Relaxed structures: Ia-3 Gd2O3(110) on Pnma Sb2S3(100)

2 cells of Gd2O3(110) on 4 of Sb2S3(100), with [001] along [001]; the film is strained by +4.7% and +1.3% in the plane and −2.0% along its normal. The learned potential PET-MAD placed the film on the substrate, for up to three pairs of terminations. DFT then relaxed up to 6 Å on each side of the interface, with the rest of the substrate held and the rest of the film rigid, and the same atoms of each slab alone.

The strained slab of Ia-3 Gd2O3(110) alone (80 Gd and 120 O atoms), relaxed in r2SCAN+rVV10:
200
Lattice="0 11.2201 0 -15.3554 0 0 0 0 30.24" pbc="T T F"
O -6.365 0.339 6.612
O -14.042 5.949 6.612
O -2.756 0.424 6.689
O -10.434 6.034 6.689
Gd -8.78 4.548 6.826
Gd -1.103 10.158 6.826
O -6.676 3.645 6.942
O -2.514 5.322 6.866
O -14.354 9.255 6.942
O -10.192 10.932 6.866
Gd -4.574 4.558 7.008
Gd -12.285 4.665 7.01
Gd -12.251 10.168 7.008
Gd -4.607 10.275 7.01
O -13.944 3.157 7.225
Gd -0.387 4.638 7.16
O -6.266 8.767 7.225
Gd -8.065 10.248 7.16
O -10.359 3.193 7.269
O -2.681 8.803 7.269
Gd -6.294 1.823 8.305
Gd -13.972 7.433 8.305
O -12.518 0.488 8.472
O -4.84 6.098 8.472
O -0.673 0.118 8.579
Gd -10.336 1.353 8.572
O -4.28 3.129 8.588
O -8.35 5.729 8.579
Gd -2.658 6.963 8.572
O -11.958 8.739 8.588
Gd -2.641 1.432 8.688
Gd -10.319 7.042 8.688
O -8.165 0.52 8.831
O -1.045 3.095 8.799
O -0.488 6.13 8.831
O -8.722 8.705 8.799
O -4.664 0.179 8.897
Gd -14.434 1.815 8.904
O -12.342 5.789 8.897
Gd -6.756 7.425 8.904
O -10.233 3.081 10.231
O -2.555 8.691 10.231
O -6.683 3.034 10.296
O -14.361 8.644 10.296
Gd -4.871 4.583 10.353
Gd -12.549 10.193 10.353
O -14.008 3.442 10.474
O -6.33 9.052 10.474
O -10.512 0.077 10.612
Gd -8.424 4.541 10.576
Gd -0.753 4.562 10.557
O -2.835 5.687 10.612
Gd -8.43 10.172 10.557
Gd -0.746 10.151 10.576
O -2.476 0.464 10.789
Gd -11.982 4.532 10.782
O -10.153 6.074 10.789
Gd -4.304 10.142 10.782
O -14.249 0.398 10.87
O -6.572 6.008 10.87
Gd -10.073 1.742 12.165
O -1.008 2.992 12.209
O -4.516 3.397 12.22
Gd -2.396 7.352 12.165
O -8.685 8.602 12.209
O -12.194 9.007 12.22
O -8.102 0.392 12.333
O -0.424 6.002 12.333
O -4.901 0.383 12.449
Gd -14.18 2.115 12.392
Gd -6.503 2.089 12.391
O -12.579 5.994 12.449
Gd -14.181 7.699 12.391
Gd -6.502 7.725 12.392
Gd -2.925 1.747 12.616
O -12.002 2.978 12.574
O -8.484 3.383 12.561
Gd -10.603 7.357 12.616
O -4.324 8.588 12.574
O -0.806 8.993 12.561
O -14.07 0.392 13.931
O -6.392 6.002 13.931
O -10.513 0.464 14.015
Gd -1.011 4.534 14.017
O -2.835 6.074 14.015
Gd -8.689 10.144 14.017
O -2.487 0.076 14.151
Gd -12.254 4.545 14.248
Gd -4.578 4.547 14.248
O -10.165 5.686 14.151
Gd -12.255 10.157 14.248
Gd -4.576 10.155 14.248
O -14.349 3.407 14.347
O -6.671 9.017 14.347
O -6.322 3.019 14.479
Gd -8.144 4.56 14.478
O -13.999 8.63 14.479
Gd -0.467 10.17 14.478
O -2.767 3.092 14.565
O -10.445 8.702 14.565
O -8.35 0.1 15.935
O -4.831 0.506 15.921
Gd -13.909 1.734 15.878
O -0.673 5.71 15.935
O -12.509 6.116 15.921
Gd -6.232 7.345 15.878
O -11.929 3.097 16.047
O -4.252 8.707 16.047
Gd -10.33 1.394 16.105
Gd -2.653 1.37 16.103
Gd -10.33 6.98 16.103
Gd -2.653 7.005 16.105
O -8.732 3.092 16.163
O -1.054 8.702 16.163
O -12.317 0.083 16.275
O -0.473 0.495 16.286
Gd -6.76 1.744 16.331
O -4.639 5.694 16.275
O -8.15 6.105 16.286
Gd -14.437 7.354 16.331
O -2.544 3.085 17.644
O -10.221 8.695 17.644
O -14.359 3.015 17.725
Gd -12.525 4.566 17.727
O -6.681 8.625 17.725
Gd -4.847 10.176 17.727
O -6.33 3.412 17.868
O -14.007 9.022 17.868
Gd -8.418 4.549 17.961
Gd -0.736 4.546 17.96
Gd -8.414 10.157 17.96
Gd -0.74 10.159 17.961
O -2.83 0.073 18.055
O -10.508 5.683 18.055
O -10.15 0.467 18.197
Gd -4.304 4.527 18.193
O -2.472 6.078 18.197
Gd -11.982 10.137 18.193
O -6.611 0.399 18.276
O -14.289 6.009 18.276
Gd -2.394 1.766 19.533
Gd -10.072 7.376 19.533
O -8.692 2.968 19.573
O -12.149 3.352 19.576
O -1.014 8.578 19.573
O -4.471 8.962 19.576
O -0.384 0.392 19.696
Gd -14.173 2.074 19.735
O -8.061 6.002 19.696
Gd -6.495 7.684 19.735
O -12.586 0.403 19.813
Gd -6.475 2.125 19.753
O -4.908 6.013 19.813
Gd -14.152 7.735 19.753
Gd -10.626 1.729 19.939
O -4.328 2.994 19.928
Gd -2.948 7.339 19.939
O -12.005 8.604 19.928
O -0.808 3.406 19.957
O -8.486 9.016 19.957
O -6.317 0.362 21.273
O -2.832 0.378 21.251
O -13.995 5.972 21.273
O -10.51 5.988 21.251
Gd -8.652 4.482 21.368
Gd -0.975 10.092 21.368
O -10.203 0.022 21.502
O -2.526 5.632 21.502
Gd -12.226 4.516 21.636
Gd -4.548 10.126 21.636
O -6.681 3.38 21.673
Gd -4.647 4.497 21.717
O -14.359 8.99 21.673
Gd -12.325 10.108 21.717
O -13.975 3.013 21.806
O -6.297 8.623 21.806
Gd -0.492 4.532 21.934
Gd -8.17 10.142 21.934
O -10.411 3.033 21.979
O -2.733 8.643 21.979
O -0.634 0.141 23.124
Gd -6.137 1.571 23.082
O -4.237 2.865 23.071
O -8.311 5.751 23.124
Gd -13.815 7.181 23.082
O -11.915 8.475 23.071
Gd -10.32 1.28 23.22
Gd -2.685 1.366 23.204
Gd -2.642 6.89 23.22
Gd -10.363 6.976 23.204
O -12.483 0.649 23.255
O -0.977 2.925 23.34
O -4.806 6.259 23.255
O -8.655 8.535 23.34
Gd -14.528 1.629 23.379
Gd -6.85 7.239 23.379
O -4.53 0.086 23.506
O -8.214 0.748 23.455
O -12.207 5.697 23.506
O -0.536 6.358 23.455

The interface (80 Gd, 120 O, 96 S and 64 Sb atoms), relaxed in r2SCAN+rVV10:
360
Lattice="0 11.2201 0 -15.3554 0 0 0 0 53.76" pbc="T T F"
S -14.405 2.081 6.739
S -10.566 2.081 6.739
S -6.727 2.081 6.739
S -2.888 2.081 6.739
Sb -12.484 0.428 7.428
Sb -8.645 0.428 7.428
Sb -4.806 0.428 7.428
Sb -0.967 0.428 7.428
S -12.484 4.945 7.48
S -8.645 4.945 7.48
S -4.806 4.945 7.48
S -0.968 4.945 7.48
S -14.4 9.772 8.556
S -10.561 9.772 8.556
S -6.722 9.772 8.556
S -2.883 9.772 8.556
Sb -14.404 3.829 8.667
Sb -10.565 3.829 8.667
Sb -6.726 3.829 8.667
Sb -2.887 3.829 8.667
Sb -12.48 7.598 9.416
Sb -8.642 7.598 9.416
Sb -4.803 7.598 9.416
Sb -0.964 7.598 9.416
S -12.481 1.307 9.699
S -8.642 1.307 9.699
S -4.803 1.307 9.699
S -0.964 1.307 9.699
S -14.401 6.249 10.45
S -10.563 6.249 10.45
S -6.724 6.249 10.45
S -2.885 6.249 10.45
Sb -14.407 10.801 10.791
Sb -10.568 10.801 10.791
Sb -6.729 10.801 10.791
Sb -2.89 10.801 10.791
S -12.482 9.023 11.467
S -8.643 9.023 11.467
S -4.805 9.023 11.467
S -0.966 9.023 11.467
S -14.396 3.47 12.469
S -10.557 3.47 12.469
S -6.718 3.47 12.469
S -2.879 3.47 12.469
Sb -12.476 5.224 13.122
Sb -8.637 5.224 13.122
Sb -4.799 5.224 13.122
Sb -0.96 5.224 13.122
S -12.476 0.681 13.393
S -8.637 0.681 13.393
S -4.799 0.681 13.393
S -0.96 0.681 13.393
S -14.396 6.979 14.242
S -10.557 6.979 14.242
S -6.718 6.979 14.242
S -2.879 6.979 14.242
Sb -14.396 1.948 14.487
Sb -10.557 1.948 14.487
Sb -6.718 1.948 14.487
Sb -2.879 1.948 14.487
Sb -12.476 9.272 15.143
Sb -8.637 9.272 15.143
Sb -4.799 9.272 15.143
Sb -0.96 9.272 15.143
S -12.476 4.241 15.387
S -8.637 4.241 15.387
S -4.799 4.241 15.387
S -0.96 4.241 15.387
S -14.396 10.539 16.236
S -10.557 10.539 16.236
S -6.718 10.539 16.236
S -2.879 10.539 16.236
Sb -14.396 5.997 16.508
Sb -10.557 5.997 16.508
Sb -6.718 5.997 16.508
Sb -2.879 5.997 16.508
S -12.476 7.751 17.16
S -8.637 7.751 17.16
S -4.799 7.751 17.16
S -0.96 7.751 17.16
S -14.396 2.14 18.191
S -10.557 2.14 18.191
S -6.718 2.14 18.191
S -2.879 2.14 18.191
Sb -12.476 0.387 18.843
Sb -8.637 0.387 18.843
Sb -4.799 0.387 18.843
Sb -0.96 0.387 18.843
S -12.476 4.929 19.115
S -8.637 4.929 19.115
S -4.799 4.929 19.115
S -0.96 4.929 19.115
S -14.396 9.851 19.963
S -10.557 9.851 19.963
S -6.718 9.851 19.963
S -2.879 9.851 19.963
Sb -14.396 3.662 20.208
Sb -10.557 3.662 20.208
Sb -6.718 3.662 20.208
Sb -2.879 3.662 20.208
Sb -12.476 7.558 20.864
Sb -8.637 7.558 20.864
Sb -4.799 7.558 20.864
Sb -0.96 7.558 20.864
S -12.476 1.369 21.109
S -8.637 1.369 21.109
S -4.799 1.369 21.109
S -0.96 1.369 21.109
S -14.396 6.291 21.957
S -10.557 6.291 21.957
S -6.718 6.291 21.957
S -2.879 6.291 21.957
Sb -14.396 10.834 22.229
Sb -10.557 10.834 22.229
Sb -6.718 10.834 22.229
Sb -2.879 10.834 22.229
S -12.476 9.08 22.882
S -8.637 9.08 22.882
S -4.799 9.08 22.882
S -0.96 9.08 22.882
S -10.453 3.494 23.776
S -6.639 3.446 23.934
S -14.683 3.565 23.917
S -2.876 3.398 24.034
Sb -8.859 5.364 24.521
Sb -12.519 5.518 24.578
Sb -4.778 4.993 24.665
S -8.586 0.679 24.773
S -12.503 0.894 24.793
S -4.819 0.645 24.944
S -1.071 0.638 24.879
Sb -0.898 5.323 24.85
S -10.669 6.912 25.517
S -14.314 7.004 25.505
S -6.733 7.086 25.616
Sb -10.618 2.255 25.879
Sb -2.955 1.906 26.035
Sb -6.684 1.999 25.991
Sb -14.464 2.328 26.032
S -2.902 7.241 26.158
Sb -8.81 9.803 26.288
Sb -12.508 9.948 26.327
Sb -4.76 9.005 26.351
Sb -0.871 9.711 26.386
S -12.496 3.972 26.693
S -8.645 4.253 26.769
S -4.831 4.125 26.981
S -0.948 4.178 27.088
S -2.757 10.477 27.72
S -7.03 10.59 27.66
S -10.678 10.863 27.749
Sb -6.922 5.967 27.77
S -14.306 10.834 27.76
Sb -14.142 6.264 28.191
Sb -10.671 6.198 28.357
S -12.374 8.012 28.368
S -5.213 7.908 28.52
S -8.745 7.641 28.559
S -0.554 7.895 28.602
Sb -2.868 6.877 28.711
Gd -0.731 4.346 30.221
O -14.035 5.859 30.235
O -2.878 8.25 30.174
O -10.517 2.941 30.283
O -6.84 3.517 30.312
Gd -8.305 10.17 30.26
Gd -4.718 4.077 30.432
O -10.846 5.842 30.392
O -6.343 0.209 30.537
O -2.59 3.299 30.548
Gd -12.412 4.033 30.499
Gd -12.373 9.832 30.532
O -14.456 3.012 30.624
Gd -4.876 9.813 30.571
Gd -8.816 4.372 30.69
O -14.473 9.358 30.746
Gd -1.235 10.029 30.652
O -10.244 9.211 30.877
O -3.186 11.136 30.884
O -6.942 8.745 30.971
O -4.66 5.804 31.773
O -12.327 0.333 31.882
Gd -6.876 1.744 31.931
O -1.061 5.744 31.907
Gd -14.585 7.424 31.902
O -8.745 0.3 31.994
O -0.729 0.564 32.112
Gd -2.786 1.641 32.138
O -8.414 6.125 32.114
Gd -10.495 1.708 32.207
Gd -10.386 7.414 32.151
O -4.848 2.857 32.266
Gd -2.861 7.243 32.278
O -12.507 8.404 32.323
Gd -14.127 1.658 32.434
O -12.258 3.247 32.495
O -8.724 3.191 32.527
Gd -6.435 7.271 32.469
O -4.54 8.736 32.534
O -1.149 8.737 32.503
O -3.042 0.132 33.94
O -6.55 0.566 33.889
Gd -4.465 4.462 33.855
O -10.745 5.761 33.872
O -14.262 6.196 33.852
Gd -12.123 10.107 33.869
O -2.478 3.159 34.018
O -10.137 8.767 34.041
Gd -8.541 10.47 34.038
O -14.664 3.155 34.13
Gd -0.873 4.833 34.055
Gd -8.593 4.895 34.083
Gd -0.915 10.493 34.068
O -14.077 0.122 34.24
O -10.577 0.52 34.24
O -2.906 6.101 34.236
O -6.983 8.757 34.173
Gd -12.671 4.549 34.303
O -6.392 5.709 34.257
Gd -4.981 10.13 34.296
O -8.454 3.154 35.592
O -0.776 8.764 35.592
Gd -3.073 1.686 35.678
O -4.897 3.226 35.676
Gd -10.751 7.296 35.678
O -12.575 8.836 35.676
O -12.227 2.838 35.812
O -4.549 8.448 35.812
Gd -14.316 1.698 35.908
Gd -6.64 1.699 35.908
Gd -14.317 7.309 35.908
Gd -6.638 7.308 35.908
O -1.055 0.559 36.007
O -8.733 6.17 36.007
O -8.384 0.172 36.14
Gd -10.206 1.712 36.139
O -0.706 5.782 36.14
Gd -2.528 7.322 36.139
O -4.829 0.244 36.225
O -12.507 5.854 36.225
Gd -8.293 4.497 37.539
Gd -0.616 10.107 37.539
O -2.734 2.862 37.596
O -14.571 3.268 37.581
O -10.412 8.472 37.596
O -6.893 8.878 37.581
O -13.991 0.249 37.707
O -6.314 5.859 37.707
O -10.793 0.244 37.824
Gd -12.392 4.132 37.763
Gd -4.715 4.157 37.766
O -3.116 5.854 37.824
Gd -4.715 9.742 37.763
Gd -12.392 9.767 37.766
O -6.701 2.846 37.935
O -10.212 3.257 37.947
O -14.379 8.456 37.935
O -2.535 8.867 37.947
Gd -1.144 4.506 37.992
Gd -8.822 10.116 37.992
O -4.606 0.237 39.305
O -12.283 5.847 39.305
O -1.065 0.167 39.385
Gd -14.587 1.718 39.388
O -8.743 5.777 39.385
Gd -6.909 7.328 39.388
O -8.392 0.564 39.529
O -0.714 6.175 39.529
Gd -10.48 1.701 39.622
Gd -2.798 1.699 39.62
Gd -10.476 7.309 39.62
Gd -2.802 7.311 39.622
O -12.57 2.835 39.715
O -4.892 8.445 39.715
Gd -6.366 1.679 39.853
O -4.534 3.23 39.857
O -0.995 3.161 39.936
Gd -14.044 7.289 39.853
O -12.212 8.84 39.857
O -8.673 8.771 39.936
O -10.747 0.144 41.295
O -14.256 0.549 41.307
Gd -12.135 4.504 41.251
O -3.07 5.754 41.295
O -6.578 6.159 41.307
Gd -4.457 10.114 41.251
O -10.164 3.154 41.419
O -2.486 8.764 41.419
O -6.963 3.146 41.535
Gd -8.565 4.851 41.477
Gd -0.886 4.877 41.478
O -14.641 8.756 41.535
Gd -8.564 10.487 41.478
Gd -0.887 10.461 41.477
O -2.868 0.535 41.647
O -10.546 6.145 41.647
O -6.386 0.13 41.66
Gd -4.987 4.509 41.702
O -14.063 5.74 41.66
Gd -12.665 10.119 41.702
Gd -10.767 1.677 43.046
O -12.604 3.206 43.02
O -0.819 3.168 42.954
Gd -3.089 7.287 43.046
O -8.496 8.778 42.954
O -4.926 8.816 43.02
Gd -14.324 1.7 43.248
O -4.538 2.834 43.212
Gd -6.647 7.311 43.248
O -12.216 8.444 43.212
O -8.738 0.594 43.347
Gd -6.629 1.703 43.27
O -1.06 6.204 43.347
Gd -14.307 7.313 43.27
O -0.703 0.206 43.536
Gd -2.509 1.744 43.468
O -8.38 5.816 43.536
Gd -10.187 7.354 43.468
O -12.526 0.223 43.602
O -4.848 5.833 43.602
O -10.414 2.943 44.882
Gd -0.632 4.582 44.912
O -2.736 8.553 44.882
Gd -8.31 10.192 44.912
O -6.34 0.232 45
O -6.902 3.285 44.957
O -14.018 5.843 45
O -14.58 8.895 44.957
Gd -12.431 4.18 45.113
Gd -4.753 9.79 45.113
O -3.112 0.257 45.209
O -14.405 2.884 45.214
Gd -4.728 4.104 45.239
O -10.789 5.867 45.209
O -6.727 8.494 45.214
Gd -12.406 9.713 45.239
O -2.537 3.251 45.328
O -10.214 8.861 45.328
Gd -8.778 4.582 45.492
Gd -1.101 10.191 45.492
O -12.36 0.305 46.536
O -8.791 0.333 46.539
O -4.682 5.916 46.536
O -1.113 5.943 46.539
Gd -7.013 1.797 46.605
Gd -14.691 7.407 46.605
Gd -10.456 1.81 46.745
Gd -2.778 7.42 46.745
O -0.714 0.803 46.841
Gd -2.814 1.698 46.753
O -8.392 6.413 46.841
Gd -10.491 7.308 46.753
Gd -13.944 1.662 46.91
O -4.869 2.432 46.895
Gd -6.266 7.272 46.91
O -12.547 8.042 46.895
O -12.313 3.125 47.06
O -8.71 3.088 47.134
O -4.635 8.735 47.06
O -1.032 8.698 47.134

The strained slab of Ia-3 Gd2O3(110) alone (80 Gd and 120 O atoms), relaxed in r2SCAN+rVV10:
200
Lattice="0 11.2201 0 -15.3554 0 0 0 0 30.24" pbc="T T F"
O -10.514 2.827 6.626
O -2.836 8.437 6.626
O -6.841 3.491 6.682
Gd -0.547 4.42 6.714
O -14.519 9.101 6.682
Gd -8.225 10.03 6.714
O -6.391 0.1 6.778
O -14.069 5.71 6.778
O -2.58 3.401 6.893
Gd -12.379 4.117 6.92
Gd -4.733 4.068 6.912
O -10.257 9.011 6.893
Gd -12.411 9.678 6.912
Gd -4.701 9.727 6.92
O -14.455 2.911 7.026
O -6.778 8.521 7.026
O -3.148 0.026 7.081
Gd -8.907 4.344 7.068
O -10.826 5.636 7.081
Gd -1.229 9.954 7.068
O -12.332 0.196 8.2
Gd -6.877 1.686 8.236
O -4.654 5.806 8.2
Gd -14.554 7.296 8.236
O -8.739 0.142 8.363
O -1.062 5.752 8.363
O -0.7 0.521 8.498
Gd -10.503 1.659 8.544
Gd -2.721 1.662 8.463
O -8.378 6.131 8.498
Gd -10.399 7.272 8.463
Gd -2.825 7.269 8.544
O -4.851 2.81 8.66
O -12.529 8.42 8.66
Gd -14.088 1.638 8.822
Gd -6.41 7.248 8.822
O -8.725 3.116 8.894
O -12.223 3.155 8.901
O -1.047 8.726 8.894
O -4.545 8.765 8.901
O -6.556 0.559 10.24
O -14.234 6.169 10.24
O -3.04 0.137 10.269
Gd -4.435 4.481 10.253
O -10.718 5.747 10.269
Gd -12.113 10.091 10.253
O -2.47 3.156 10.389
O -10.148 8.766 10.389
O -14.66 3.141 10.498
Gd -0.874 4.835 10.459
Gd -8.577 4.877 10.453
O -6.983 8.751 10.498
Gd -8.552 10.445 10.459
Gd -0.899 10.487 10.453
O -14.058 0.102 10.628
O -10.58 0.508 10.611
O -6.38 5.712 10.628
O -2.903 6.118 10.611
Gd -12.652 4.529 10.667
Gd -4.974 10.139 10.667
Gd -3.067 1.685 12.05
O -8.448 3.152 11.964
O -4.891 3.225 12.047
Gd -10.745 7.295 12.05
O -12.569 8.835 12.047
O -0.77 8.762 11.964
O -12.221 2.837 12.183
O -4.543 8.447 12.183
Gd -14.31 1.696 12.28
Gd -6.634 1.698 12.28
Gd -14.312 7.308 12.28
Gd -6.632 7.306 12.28
O -1.049 0.558 12.379
O -8.727 6.168 12.379
O -8.378 0.17 12.512
Gd -10.2 1.71 12.51
O -0.7 5.78 12.512
Gd -2.523 7.321 12.51
O -4.823 0.243 12.597
O -12.501 5.853 12.597
Gd -8.288 4.495 13.911
Gd -0.61 10.105 13.911
O -2.729 2.861 13.968
O -14.565 3.267 13.953
O -10.406 8.471 13.968
O -6.887 8.877 13.953
O -13.985 0.247 14.079
Gd -12.386 4.131 14.135
Gd -4.709 4.155 14.137
O -6.308 5.857 14.079
Gd -4.709 9.741 14.135
Gd -12.386 9.765 14.137
O -10.788 0.243 14.195
O -3.11 5.853 14.195
O -6.695 2.844 14.307
O -10.206 3.256 14.319
O -14.373 8.454 14.307
O -2.529 8.866 14.319
Gd -1.138 4.505 14.363
Gd -8.816 10.115 14.363
O -4.6 0.235 15.677
O -12.277 5.845 15.677
O -1.059 0.166 15.757
Gd -14.581 1.717 15.76
O -8.737 5.776 15.757
Gd -6.903 7.327 15.76
O -8.386 0.563 15.9
O -0.708 6.173 15.9
Gd -10.474 1.7 15.994
Gd -2.792 1.697 15.992
Gd -10.47 7.307 15.992
Gd -2.796 7.31 15.994
O -12.564 2.834 16.087
O -4.886 8.444 16.087
Gd -6.36 1.678 16.225
O -4.528 3.228 16.229
Gd -14.038 7.288 16.225
O -12.206 8.838 16.229
O -0.989 3.159 16.308
O -8.667 8.77 16.308
Gd -12.129 4.502 17.623
Gd -4.452 10.112 17.623
O -10.741 0.143 17.667
O -14.25 0.548 17.678
O -3.064 5.753 17.667
O -6.572 6.158 17.678
O -10.158 3.153 17.791
Gd -8.559 4.849 17.849
Gd -0.881 4.876 17.85
O -2.48 8.763 17.791
Gd -8.558 10.486 17.85
Gd -0.882 10.46 17.849
O -6.957 3.144 17.907
O -14.635 8.754 17.907
O -6.38 0.128 18.032
O -2.862 0.534 18.019
O -14.057 5.738 18.032
O -10.54 6.144 18.019
Gd -4.981 4.508 18.074
Gd -12.659 10.118 18.074
O -0.813 3.167 19.325
O -8.491 8.777 19.325
Gd -10.761 1.676 19.418
O -12.598 3.205 19.392
Gd -3.083 7.286 19.418
O -4.92 8.815 19.392
Gd -14.318 1.699 19.619
Gd -6.623 1.702 19.642
O -4.532 2.833 19.583
Gd -14.301 7.312 19.642
Gd -6.641 7.309 19.619
O -12.21 8.443 19.583
O -8.732 0.593 19.718
O -1.054 6.203 19.718
Gd -2.503 1.743 19.84
Gd -10.181 7.353 19.84
O -0.697 0.205 19.907
O -8.374 5.815 19.907
O -12.52 0.221 19.973
O -4.842 5.832 19.973
O -10.408 2.942 21.254
O -6.896 3.284 21.329
Gd -0.626 4.581 21.284
O -2.731 8.552 21.254
O -14.574 8.894 21.329
Gd -8.304 10.191 21.284
O -6.335 0.231 21.372
O -14.012 5.841 21.372
Gd -12.425 4.179 21.485
Gd -4.747 9.789 21.485
O -3.106 0.256 21.58
O -14.399 2.883 21.586
Gd -4.722 4.102 21.611
O -10.783 5.866 21.58
O -6.721 8.493 21.586
Gd -12.4 9.712 21.611
O -2.531 3.25 21.7
O -10.208 8.86 21.7
Gd -8.772 4.58 21.864
Gd -1.095 10.19 21.864
O -12.354 0.304 22.908
O -8.785 0.331 22.911
O -4.676 5.914 22.908
O -1.107 5.941 22.911
Gd -7.007 1.796 22.977
Gd -14.685 7.406 22.977
Gd -2.808 1.696 23.125
Gd -10.45 1.809 23.117
Gd -10.486 7.306 23.125
Gd -2.772 7.419 23.117
O -0.708 0.802 23.213
O -8.386 6.412 23.213
Gd -13.938 1.661 23.282
O -4.864 2.431 23.267
Gd -6.261 7.271 23.282
O -12.541 8.041 23.267
O -12.307 3.124 23.432
O -4.629 8.734 23.432
O -8.704 3.086 23.506
O -1.026 8.697 23.506
